Relaxed surfaces of Ba13B66 (Amm2)

Miller indices refer to the conventional cell with roughly a = 4.3 Å, b = 4.3 Å, c = 106.5 Å. A slab's termination, or an adsorbate's site, needn't be the most stable one. Unless it was free, the lattice is the bulk crystal's, which may come from another functional.

A (102) slab (198 B and 39 Ba atoms), relaxed in r2SCAN+rVV10 with the first 122 atoms held:
237
Lattice="4.2557 0 0 2.1279 52.6381 0 0 0 31.2865" pbc="T T F"
B 4.256 4.803 12.359
B 4.256 20.644 12.387
B 4.256 6.548 12.501
Ba 4.256 32.701 12.487
B 2.128 43.35 12.474
B 1.254 7.798 12.602
B 3.002 7.798 12.602
B 4.256 9.049 12.704
B 4.256 10.793 12.846
Ba 4.256 36.93 12.831
B 2.128 47.597 12.819
B 1.254 12.044 12.947
B 3.001 12.044 12.947
B 4.256 13.295 13.049
B 4.256 15.038 13.191
B 2.128 30.466 13.184
Ba 4.256 41.166 13.175
B 2.128 51.843 13.164
B 1.255 16.289 13.292
B 3.001 16.289 13.292
B 4.256 17.539 13.394
B 4.256 3.451 13.509
B 4.256 19.285 13.536
B 2.128 34.717 13.529
Ba 4.256 45.407 13.52
B 1.253 20.542 13.638
B 3.003 20.542 13.638
B 4.256 21.813 13.741
B 4.256 7.697 13.854
B 2.128 38.963 13.875
Ba 4.256 49.65 13.864
Ba 4.256 25.406 14.033
Ba 2.128 1.257 14.209
B 4.256 11.943 14.199
B 2.128 43.209 14.22
B 2.128 29.104 14.333
B 3.382 30.363 14.436
B 5.129 30.363 14.436
B 4.256 16.188 14.544
B 2.128 31.619 14.538
Ba 2.128 5.5 14.554
B 2.128 47.455 14.565
B 2.128 33.367 14.68
B 3.383 34.616 14.781
B 5.129 34.616 14.781
Ba 2.128 9.74 14.899
B 4.256 20.44 14.888
B 2.128 35.867 14.883
B 2.128 51.701 14.91
B 2.128 37.61 15.025
B 3.382 38.861 15.126
B 5.129 38.861 15.126
Ba 2.128 13.975 15.243
B 2.128 40.112 15.228
B 4.256 3.309 15.255
B 2.128 41.856 15.37
B 3.382 43.107 15.471
B 5.129 43.107 15.471
B 4.256 7.555 15.6
Ba 2.128 18.201 15.586
B 2.128 44.358 15.573
B 2.128 30.262 15.688
B 2.128 46.102 15.715
B 3.382 47.353 15.816
B 5.13 47.353 15.816
B 4.256 11.801 15.945
Ba 2.128 22.345 15.923
B 2.128 48.604 15.918
B 2.128 34.514 16.033
B 2.128 50.348 16.06
B 3.382 51.599 16.161
B 5.13 51.599 16.161
B 4.256 0.212 16.263
B 4.256 16.046 16.289
B 4.256 1.957 16.405
Ba 4.256 28.196 16.398
B 2.128 38.759 16.378
B 1.254 3.207 16.506
B 3.002 3.207 16.506
B 4.256 4.458 16.608
B 4.256 20.298 16.636
B 4.256 6.203 16.75
Ba 4.256 32.356 16.736
B 2.128 43.005 16.723
B 1.254 7.453 16.851
B 3.002 7.453 16.851
B 4.256 8.704 16.953
B 4.256 10.448 17.095
Ba 4.256 36.585 17.08
B 2.128 47.251 17.068
B 1.254 11.699 17.196
B 3.001 11.699 17.196
B 4.256 12.95 17.298
B 4.256 14.693 17.44
B 2.128 30.121 17.433
Ba 4.256 40.821 17.424
B 2.128 51.497 17.413
B 1.255 15.944 17.541
B 3.001 15.944 17.541
B 4.256 17.194 17.643
B 4.256 3.106 17.758
B 4.256 18.94 17.785
B 2.128 34.372 17.778
Ba 4.256 45.062 17.769
B 1.253 20.197 17.887
B 3.003 20.197 17.887
B 4.256 21.468 17.99
B 4.256 7.352 18.103
B 2.128 38.618 18.124
Ba 4.256 49.305 18.114
Ba 4.256 25.061 18.282
B 4.256 11.597 18.448
Ba 2.128 0.911 18.458
B 2.128 42.863 18.469
B 2.128 28.758 18.583
B 3.382 30.018 18.685
B 5.129 30.018 18.685
Ba 2.128 5.155 18.803
B 4.256 15.842 18.793
B 2.128 31.274 18.787
B 2.128 47.109 18.814
B 2.128 33.021 18.929
Ba 4.256 29.312 7.735
Ba 4.256 33.188 8.284
Ba 4.256 37.326 8.617
B 2.128 30.909 8.907
Ba 4.256 41.53 8.953
B 2.128 35.1 9.269
Ba 4.256 45.757 9.297
Ba 4.256 26.087 9.467
B 2.128 39.327 9.606
Ba 4.256 49.996 9.641
Ba 2.128 1.601 9.986
B 2.128 29.5 9.991
B 2.128 43.564 9.951
B 3.383 30.762 10.163
B 5.128 30.762 10.163
Ba 2.128 5.843 10.333
B 2.128 32.017 10.282
B 2.128 47.805 10.296
B 2.128 33.75 10.435
B 3.382 34.998 10.535
B 5.13 34.998 10.535
B 2.128 36.242 10.636
B 2.128 52.049 10.641
Ba 2.128 10.077 10.679
B 2.128 37.978 10.771
B 3.381 39.225 10.871
B 5.13 39.225 10.871
B 4.256 3.659 10.988
Ba 2.128 14.3 11.022
B 2.128 40.472 10.972
B 2.128 42.212 11.113
B 3.381 43.461 11.216
B 5.131 43.461 11.216
B 4.256 7.902 11.336
B 2.128 44.708 11.319
Ba 2.128 18.504 11.37
B 2.128 30.623 11.413
B 2.128 46.453 11.459
Ba 2.128 22.528 11.584
B 3.381 47.702 11.561
B 5.131 47.702 11.561
B 4.256 12.147 11.68
B 2.128 48.951 11.663
B 2.128 34.883 11.791
B 2.128 50.697 11.804
B 3.381 51.947 11.906
B 5.131 51.947 11.906
B 4.256 0.558 12.008
B 4.256 16.393 12.025
B 4.256 2.305 12.15
Ba 4.256 28.576 12.137
B 2.128 39.118 12.129
B 1.253 3.554 12.251
B 3.003 3.554 12.251
B 3.424 34.308 18.97
B 5.087 34.308 18.97
Ba 2.128 9.408 19.138
B 4.256 20.11 19.119
B 2.128 35.597 19.052
B 2.128 37.243 19.196
B 2.128 51.356 19.179
B 3.426 38.536 19.307
B 5.086 38.536 19.307
B 2.128 39.824 19.408
B 4.256 2.963 19.525
Ba 2.128 13.661 19.492
B 2.128 41.477 19.546
B 2.128 29.902 19.686
B 3.426 42.773 19.652
B 5.086 42.773 19.652
Ba 2.128 17.911 19.843
B 2.128 44.065 19.755
B 4.256 7.212 19.868
B 2.128 45.719 19.891
B 2.128 34.257 19.956
B 3.426 47.015 19.997
B 5.085 47.015 19.997
B 2.128 48.308 20.105
B 4.256 11.464 20.212
B 2.128 49.963 20.248
Ba 2.128 22.15 20.34
B 2.128 38.452 20.279
B 3.427 51.259 20.356
B 5.085 51.259 20.356
B 2.128 52.555 20.464
B 4.256 1.572 20.599
B 4.256 15.727 20.567
B 2.128 42.691 20.624
B 1.299 2.868 20.703
B 2.957 2.868 20.703
B 4.256 4.165 20.808
B 4.256 19.938 20.85
B 4.256 5.821 20.942
B 1.299 7.118 21.044
B 2.957 7.118 21.044
B 2.128 46.933 20.97
B 4.256 8.415 21.15
B 4.256 10.072 21.285
B 2.128 51.178 21.328
B 1.299 11.368 21.388
B 2.957 11.368 21.388
B 4.256 12.668 21.495
B 4.256 14.328 21.636
B 4.256 2.79 21.675
B 1.299 15.624 21.741
B 2.957 15.624 21.741
B 4.256 16.932 21.874
B 4.256 7.041 22.017
B 4.256 18.608 21.973
B 1.296 19.886 22.028
B 2.96 19.886 22.028
B 4.256 21.249 22.049
B 4.256 11.292 22.36
B 4.256 15.543 22.714
B 4.256 19.935 22.993

A (115) slab (264 B and 52 Ba atoms), relaxed in r2SCAN+rVV10 with the first 128 atoms held:
316
Lattice="6.0238 0 0 -1.4928 53.0028 0 0 0 27.4134" pbc="T T F"
B 3.007 17.677 11.531
B 4.52 49.169 11.487
B 0.878 3.484 11.641
B 5.127 3.484 11.64
B 2.118 12.093 11.626
B 3.893 12.093 11.626
Ba -0.005 18.505 11.65
Ba 4.515 28.646 11.584
B 0.617 34.976 11.595
B 2.392 34.975 11.596
B -0.617 43.584 11.582
B 3.632 43.584 11.581
Ba 1.509 50.037 11.611
B 1.503 29.375 11.689
B 4.52 50.902 11.735
B 3.007 19.41 11.78
B 1.503 31.874 12.047
B -0.01 0.383 12.092
B 3.007 21.921 12.14
Ba 3.001 1.249 12.216
B 0.878 7.701 12.246
B 5.127 7.701 12.245
B 2.118 16.309 12.231
B 3.893 16.309 12.232
Ba -0.005 22.62 12.24
Ba 4.515 32.776 12.177
B 0.617 39.192 12.201
B 2.392 39.192 12.201
B -0.617 47.801 12.187
B 3.632 47.801 12.186
B -0.01 2.116 12.34
B 1.503 33.609 12.296
B -0.01 4.6 12.697
Ba 3.007 25.49 12.652
B 0.614 30.501 12.747
B 2.39 30.5 12.747
B 1.503 36.092 12.652
Ba 3.001 5.464 12.821
B 2.119 20.533 12.836
B 3.892 20.533 12.837
Ba 4.515 36.977 12.779
B 0.617 43.408 12.806
B 2.392 43.408 12.806
B -0.617 52.018 12.792
B 3.632 52.018 12.792
B -0.01 6.333 12.946
B 0.878 11.918 12.851
B 5.127 11.917 12.85
B 1.503 37.823 12.901
B -0.01 8.817 13.302
B 1.503 40.308 13.258
B 0.876 3.232 13.397
B 5.125 3.232 13.397
Ba 3.001 9.675 13.425
B 0.614 34.723 13.353
B 2.39 34.724 13.353
Ba 4.515 41.184 13.383
B 0.617 47.625 13.411
B 2.392 47.625 13.412
B 0.879 16.133 13.456
B 5.127 16.133 13.455
B 1.503 42.04 13.506
B -0.01 10.549 13.551
B -0.01 13.034 13.907
B 1.503 44.524 13.863
B 0.876 7.449 14.002
B 5.125 7.449 14.002
Ba 3.001 13.88 14.029
B -0.625 30.325 13.971
B 3.624 30.325 13.971
B 0.615 38.94 13.957
B 2.389 38.939 13.958
Ba 4.515 45.395 13.988
B 0.617 51.842 14.016
B 2.392 51.842 14.017
B 0.877 20.357 14.063
B 5.128 20.357 14.062
B 1.503 46.257 14.111
B -0.01 14.765 14.156
B -0.01 17.249 14.512
B 1.503 48.741 14.468
B 2.11 3.056 14.621
B 3.885 3.056 14.622
B 0.876 11.665 14.608
B 5.125 11.665 14.607
Ba 3.001 18.077 14.631
Ba 1.498 28.218 14.565
B -0.625 34.548 14.577
B 3.623 34.548 14.576
B 0.615 43.156 14.562
B 2.389 43.156 14.563
Ba 4.515 49.609 14.592
B 4.51 28.948 14.67
B 1.503 50.474 14.717
B -0.01 18.982 14.761
B 4.51 31.446 15.028
B -0.01 21.493 15.121
B 1.503 52.958 15.073
Ba -0.016 0.822 15.197
B 2.11 7.273 15.227
B 3.885 7.273 15.227
B 0.876 15.881 15.213
B 5.124 15.881 15.213
Ba 3.001 22.193 15.222
Ba 1.498 32.348 15.158
B -0.625 38.764 15.183
B 3.624 38.764 15.182
B 0.615 47.373 15.168
B 2.389 47.373 15.168
B 2.996 1.688 15.322
B 4.51 33.181 15.277
Ba -0.01 25.062 15.634
B 4.51 35.664 15.634
B 2.996 4.172 15.678
B -0.627 30.072 15.728
B 3.621 30.073 15.728
Ba -0.016 5.036 15.802
B 2.11 11.489 15.832
B 3.885 11.49 15.832
B 0.875 20.105 15.818
B 5.125 20.105 15.818
Ba 1.498 36.549 15.761
B -0.625 42.98 15.788
B 3.624 42.98 15.787
B 0.615 51.59 15.773
B 2.389 51.59 15.773
B 2.996 5.905 15.927
B 4.51 37.396 15.882
Ba 4.517 46.155 8.015
Ba 3.006 14.66 8.056
B -0.321 31.096 8.096
B 1.489 45.474 8.12
B 0.439 52.639 8.084
B -0.021 13.993 8.164
B 0.788 21.176 8.179
B 5.179 21.175 8.173
B 4.091 31.017 8.24
B 2.064 52.621 8.211
B 0.744 39.755 8.321
B 2.296 39.754 8.317
B 0.755 8.262 8.367
B 5.225 8.26 8.362
B 0.001 15.618 8.399
B 1.513 47.089 8.361
Ba 1.688 29.052 8.549
Ba 3 18.942 8.584
B -0.523 35.39 8.649
Ba 4.492 50.432 8.556
B 1.989 3.888 8.693
B -0.012 18.061 8.746
B 3.903 35.377 8.746
B 1.468 49.524 8.707
B 1.425 51.207 8.726
B 3.59 3.874 8.812
B -0.018 19.763 8.759
B 4.754 29.62 8.779
B 0.7 44.207 8.816
B 2.302 44.208 8.834
B 0.794 12.731 8.873
B 5.208 12.732 8.857
Ba -0.042 1.698 9.028
Ba 1.555 33.243 8.992
B 2.898 0.814 9.109
Ba 2.984 22.898 9.064
B 4.666 32.314 9.069
B 2.106 8.144 9.236
B 3.872 8.135 9.228
B -0.028 22.344 9.167
B -0.61 39.635 9.189
B 3.649 39.628 9.184
B 0.581 48.229 9.223
B 2.404 48.249 9.225
B 0.906 16.768 9.257
B 5.103 16.765 9.258
Ba -0.151 25.679 9.265
B 4.61 33.99 9.305
B 2.909 2.484 9.368
B 2.931 5.077 9.719
B 4.582 36.569 9.67
Ba 1.534 37.302 9.716
Ba -0.041 5.799 9.759
B -0.648 30.914 9.844
B -0.632 43.862 9.812
B 3.643 43.868 9.814
B 0.674 52.389 9.844
B 2.128 12.378 9.857
B 3.879 12.373 9.856
B 0.843 20.928 9.923
B 5.157 20.923 9.921
B 3.672 30.908 9.862
B 4.542 38.261 9.928
B 2.391 52.411 9.873
B 2.976 6.77 9.972
B 2.997 9.265 10.317
B 4.523 40.756 10.274
Ba -0.014 10.231 10.401
B -0.662 35.142 10.425
B 3.664 35.121 10.446
Ba 1.509 41.718 10.362
B -0.636 48.037 10.42
B 3.634 48.045 10.424
B 2.161 3.65 10.466
B 3.864 3.629 10.494
B 3.004 10.984 10.549
B 2.128 16.559 10.464
B 3.883 16.557 10.464
B 4.519 42.474 10.505
B 3.006 13.475 10.943
B 4.518 44.964 10.9
B 2.094 7.892 11.017
B 3.896 7.883 11.012
B 0.624 30.749 11.012
B 2.379 30.757 10.991
B -0.598 39.384 10.971
B 3.623 39.375 10.968
B -0.612 52.258 11.043
B 3.657 52.269 11.023
B 2.125 20.777 11.087
B 3.882 20.776 11.087
Ba 1.503 45.862 11.145
B 4.514 46.68 11.149
Ba -0.008 14.367 11.184
B 3.005 15.192 11.188
B 4.512 39.882 16.225
Ba 1.5 40.701 16.227
B 2.992 8.394 16.265
Ba -0.017 9.212 16.269
B -0.632 34.297 16.338
B 3.635 34.301 16.335
B 2.133 2.805 16.391
B 3.889 2.816 16.37
B 2.097 15.705 16.449
B 3.899 15.706 16.448
B -0.617 47.19 16.4
B 3.604 47.181 16.397
B 2.996 10.111 16.514
B 4.512 41.598 16.47
B 2.997 12.604 16.908
B 0.623 29.908 16.869
B 2.332 29.91 16.917
B -0.633 38.515 16.948
B 3.636 38.517 16.949
B 4.511 44.089 16.865
B -0.649 51.444 16.919
B 3.673 51.424 16.948
B 2.111 7.029 16.989
B 3.864 7.036 16.993
B 2.144 19.953 16.967
B 3.837 19.96 16.967
Ba 1.496 44.842 17.011
Ba -0.014 13.358 17.058
B 2.998 14.327 17.143
B 4.507 45.808 17.096
B 4.486 48.304 17.441
B 0.868 2.662 17.54
B 2.996 16.83 17.498
B 0.648 34.141 17.501
B 2.364 34.156 17.502
B 5.174 2.685 17.57
B 2.122 11.211 17.6
B 3.871 11.211 17.601
Ba 4.521 27.811 17.614
B 1.566 28.422 17.571
B -0.638 42.697 17.557
B 3.637 42.698 17.557
Ba -0.02 17.783 17.713
Ba 1.471 49.275 17.655
B 4.443 49.997 17.694
B 2.987 18.537 17.763
B 1.589 31.08 18.02
B 4.423 52.589 18.046
B 2.961 21.144 18.066
B 0.88 6.826 18.188
B 5.08 6.844 18.192
B 2.115 15.451 18.23
B 3.879 15.452 18.231
B 0.591 38.305 18.151
B 2.415 38.31 18.151
B -0.642 46.939 18.184
B 3.616 46.93 18.178
B 5.904 1.256 18.305
Ba -0.064 21.62 18.323
Ba 4.535 31.937 18.341
B 1.546 32.767 18.274
Ba 2.964 0.373 18.385
B 0.968 29.638 18.493
B 0.697 42.344 18.545
B 2.303 42.344 18.547
B 0.786 10.866 18.587
B 5.206 10.867 18.59
B 1.522 35.314 18.637
B -0.921 51.199 18.601
B -0.098 3.866 18.688
B -0.054 5.55 18.706
B 2.172 19.743 18.719
B 3.774 19.755 18.715
B 2.575 29.59 18.66
B 1.508 37.009 18.655
B 3.503 51.186 18.721
Ba 4.523 36.116 18.823
Ba 2.969 4.642 18.856
Ba 2.734 24.319 18.859
B 1.498 39.457 19.014
B 0.711 46.814 19.05
B 2.264 46.811 19.046
B -0.017 7.985 19.053
B 0.76 15.328 19.097
B 5.234 15.328 19.097
B 0.541 2.452 19.202
B 1.502 41.078 19.247
B 4.939 2.436 19.33
B -0.017 9.6 19.293
B 0.748 33.919 19.256
B 2.365 33.927 19.272
Ba 2.994 8.919 19.397
Ba 4.512 40.408 19.354

A (113) slab (264 B and 52 Ba atoms), relaxed in r2SCAN+rVV10 with the first 109 atoms held:
316
Lattice="6.0238 0 0 1.5138 52.6593 0 0 0 27.8763" pbc="T T F"
B 1.493 41.883 11.782
Ba 2.996 25.311 11.866
B 2.107 16.122 11.966
B 3.883 16.122 11.966
B 2.379 34.57 12.044
B 6.628 34.57 12.043
B 1.493 44.384 11.997
B 0.868 3.284 12.102
B 5.117 3.284 12.102
Ba 4.505 45.261 12.073
B 1.493 46.128 12.147
B 2.108 20.373 12.331
B 3.881 20.373 12.331
B 2.379 38.813 12.409
B 6.628 38.814 12.408
B 1.493 48.628 12.363
Ba 4.505 49.502 12.438
B 0.868 7.528 12.468
B 5.117 7.528 12.467
B 1.493 50.372 12.513
B 6.003 0.213 12.728
Ba 2.991 1.085 12.803
B 0.868 11.772 12.833
B 5.117 11.772 12.833
B 2.379 43.057 12.774
B 6.628 43.058 12.773
B 6.003 1.958 12.878
B 3.613 30.213 12.909
B 5.389 30.214 12.909
B 6.003 4.458 13.094
B 2.379 47.302 13.139
B 6.628 47.302 13.139
Ba 2.991 5.327 13.169
B 6.003 6.202 13.244
B 0.868 16.016 13.198
B 5.116 16.016 13.198
B 3.613 34.464 13.275
B 5.388 34.464 13.275
B 6.003 8.702 13.459
Ba 2.991 9.566 13.534
B 2.379 51.546 13.505
B 6.628 51.546 13.504
B 6.003 10.446 13.609
B 0.867 20.267 13.565
B 5.117 20.267 13.565
Ba 1.488 28.143 13.622
B 3.613 38.707 13.64
B 5.388 38.707 13.641
B 4.499 28.878 13.685
B 6.003 12.946 13.825
B 0.865 3.132 13.87
B 5.114 3.132 13.87
Ba 2.991 13.799 13.898
B 4.499 31.392 13.902
B 6.003 14.689 13.975
Ba 1.488 32.301 13.98
B 3.613 42.951 14.006
B 5.388 42.951 14.007
B 4.499 33.139 14.052
B 0.865 7.376 14.236
B 5.114 7.376 14.235
B 6.003 17.189 14.19
Ba 2.991 18.023 14.262
B 6.003 18.934 14.34
B 4.499 35.638 14.267
Ba 1.488 36.529 14.344
B 4.499 37.381 14.417
B 3.613 47.196 14.372
B 5.388 47.196 14.372
B 0.865 11.62 14.601
B 5.114 11.62 14.601
B 6.003 21.461 14.558
Ba 2.991 22.165 14.618
B 4.499 39.882 14.633
B 3.61 30.062 14.678
B 5.386 30.061 14.678
Ba 1.488 40.763 14.708
B 3.613 51.44 14.737
B 5.388 51.44 14.738
B 4.499 41.625 14.783
Ba 6.003 25.053 14.867
B 0.865 15.863 14.967
B 5.114 15.863 14.967
B 3.61 34.311 15.044
B 5.386 34.312 15.044
B 4.499 44.125 14.998
B 2.1 3.025 15.103
B 3.874 3.026 15.103
Ba 1.488 45.002 15.074
B 4.499 45.869 15.148
B 0.864 20.115 15.332
B 5.115 20.114 15.332
B 3.611 38.555 15.409
B 5.386 38.555 15.409
B 4.499 48.37 15.363
Ba 1.488 49.244 15.439
B 2.1 7.27 15.468
B 3.874 7.27 15.469
B 4.499 50.114 15.514
B 4.499 52.614 15.729
Ba 5.998 0.827 15.804
B 2.1 11.514 15.833
B 3.874 11.514 15.834
B 3.611 42.799 15.774
B 5.385 42.799 15.775
B 2.986 1.699 15.879
B 2.371 29.955 15.91
B 6.62 29.955 15.91
B 2.986 4.2 16.094
Ba 1.565 28.623 7.866
B 4.528 31.965 8.041
Ba 1.507 32.845 8.031
B 3.432 43.379 8.04
Ba 2.996 18.383 8.233
B 4.512 33.692 8.237
B 5.058 43.363 8.177
B 6.007 17.772 8.383
Ba 1.487 37.024 8.411
B 3.433 47.677 8.415
B 6.009 19.425 8.52
Ba 3.012 22.567 8.525
B 4.503 36.12 8.46
B 5.043 47.663 8.528
B 0.743 7.915 8.554
B 5.211 7.913 8.55
B 6.012 21.665 8.553
B 4.499 37.864 8.61
Ba 1.457 41.217 8.654
B 3.692 30.742 8.769
B 5.369 30.737 8.757
B 4.416 41.982 8.776
B 3.438 51.943 8.788
B 0.76 12.075 8.907
B 5.221 12.075 8.906
B 4.464 40.294 8.868
Ba 1.448 45.484 8.873
B 5.046 51.93 8.895
B 3.565 34.842 9.014
B 5.449 34.848 9.017
B 4.393 44.615 8.991
B 1.995 3.532 9.142
B 3.592 3.527 9.249
B 0.799 16.582 9.159
B 5.191 16.583 9.159
B 4.394 46.299 9.158
Ba 1.449 49.759 9.243
B 0.943 20.559 9.32
B 5.054 20.561 9.321
B 2.096 7.811 9.437
B 3.857 7.804 9.431
B 3.551 39.009 9.388
B 5.424 39.03 9.39
B 4.398 48.896 9.386
B 4.401 50.573 9.539
Ba 5.974 1.371 9.602
B 2.896 0.503 9.76
B 2.109 12.031 9.798
B 3.872 12.031 9.797
B 3.667 43.235 9.814
B 5.382 43.268 9.847
B 2.907 2.18 9.902
B 2.412 30.507 9.909
B 6.653 30.496 9.896
B 2.926 4.773 10.097
Ba 5.975 5.493 10.065
B 2.966 6.475 10.241
B 2.114 16.285 10.186
B 3.875 16.285 10.187
B 3.657 47.521 10.194
B 5.368 47.529 10.211
B 2.369 34.735 10.267
B 6.642 34.736 10.267
B 2.985 8.983 10.463
B 2.127 20.486 10.55
Ba 5.998 9.827 10.645
B 2.99 10.695 10.606
B 3.867 20.485 10.551
Ba 4.593 28.442 10.611
B 2.355 38.944 10.633
B 6.632 38.95 10.636
B 3.659 51.791 10.566
B 5.37 51.788 10.58
B 1.54 29.165 10.677
B 2.992 13.223 10.811
Ba 6.005 14.187 10.834
B 2.15 3.399 10.928
B 1.505 31.677 10.893
B 3.85 3.379 10.952
B 2.994 14.948 10.966
B 2.382 43.192 11.015
B 6.649 43.203 10.998
Ba 4.512 32.608 11.055
B 1.494 33.405 11.066
B 2.088 7.645 11.232
B 3.88 7.636 11.228
B 2.995 17.451 11.207
B 1.491 35.9 11.293
Ba 6.007 18.335 11.377
B 2.996 19.179 11.367
Ba 4.5 36.77 11.393
B 1.486 37.63 11.444
B 2.374 47.446 11.382
B 6.647 47.449 11.361
B 2.999 21.712 11.536
Ba 6.015 22.429 11.489
B 2.097 11.887 11.593
B 3.885 11.886 11.593
B 1.49 40.136 11.636
B 2.395 30.332 11.681
B 6.644 30.322 11.675
Ba 4.499 40.976 11.746
B 2.375 51.697 11.749
B 6.648 51.697 11.727
Ba 5.994 5.105 16.128
B 3.632 47.045 16.149
B 5.383 47.046 16.127
B 2.984 5.946 16.24
B 2.095 15.748 16.217
B 3.883 15.748 16.217
B 2.381 34.196 16.286
B 6.612 34.196 16.286
B 2.981 8.453 16.432
Ba 5.996 9.316 16.474
Ba 4.341 27.736 16.503
B 3.631 51.294 16.516
B 5.382 51.296 16.495
B 2.985 10.179 16.584
B 2.101 20.002 16.558
B 3.876 20.002 16.558
B 2.375 38.448 16.649
B 6.605 38.439 16.646
B 1.435 28.597 16.664
B 2.987 12.679 16.82
Ba 5.999 13.496 16.782
B 2.12 2.88 16.879
B 3.877 2.891 16.861
B 1.477 31.13 16.915
B 2.345 42.706 16.924
B 2.988 14.41 16.973
Ba 4.491 31.946 17.029
B 6.668 42.685 16.951
B 1.484 32.864 17.066
B 2.102 7.132 17.239
B 3.851 7.138 17.243
B 2.989 16.91 17.221
Ba 4.492 36.259 17.241
B 1.484 35.386 17.267
B 2.353 46.955 17.296
B 6.666 46.952 17.311
Ba 6.001 17.683 17.416
B 2.989 18.654 17.351
B 1.479 37.102 17.411
B 2.107 11.342 17.606
B 3.864 11.341 17.607
B 2.987 21.185 17.562
Ba 5.995 22.061 17.554
B 1.461 39.609 17.635
B 2.359 29.776 17.661
B 6.592 29.791 17.656
B 2.351 51.215 17.665
B 6.665 51.221 17.683
Ba 4.47 40.591 17.808
B 1.422 41.31 17.78
B 0.852 2.816 18.03
B 2.11 15.564 18.001
B 3.867 15.564 18.001
B 1.403 43.905 17.975
B 5.161 2.848 18.062
B 2.365 34.053 18.083
B 6.627 34.053 18.082
B 1.393 45.581 18.117
B 2.1 19.855 18.318
B 3.878 19.855 18.318
Ba 4.47 44.712 18.273
B 1.385 48.171 18.337
B 2.353 38.279 18.445
B 6.615 38.272 18.44
B 0.891 7.043 18.476
B 5.048 7.063 18.478
B 7.406 49.847 18.491
B 2.086 42.557 18.628
Ba 4.457 48.981 18.633
B 3.604 29.452 18.734
B 5.345 29.455 18.719
B 6.513 42.552 18.736
B 7.402 52.443 18.718
B 0.9 11.184 18.834
B 5.069 11.186 18.836
B 5.887 1.466 18.886
Ba 2.942 0.595 19.002
B 5.959 5.785 19.012
B 0.789 15.229 19.022
B 5.188 15.229 19.022
B 3.718 34.011 18.975
B 5.273 34.01 18.974
B 2.031 46.812 18.982
B 5.911 4.098 19.103
B 6.446 46.801 19.089
Ba 2.952 4.862 19.223
B 5.993 8.205 19.27
B 0.728 19.878 19.282
B 5.25 19.877 19.282
B 3.706 38.175 19.328
B 5.262 38.173 19.325
B 2.028 51.079 19.349
B 5.996 9.926 19.441
Ba 2.98 9.065 19.477
B 6.441 51.066 19.462
B 5.998 12.358 19.637
B 0.529 2.717 19.701
B 4.482 28.63 19.734
B 4.927 2.703 19.837
B 6 14.015 19.782
Ba 1.455 27.909 19.81
Ba 2.987 13.345 19.897
Ba 2.993 20.972 20.693
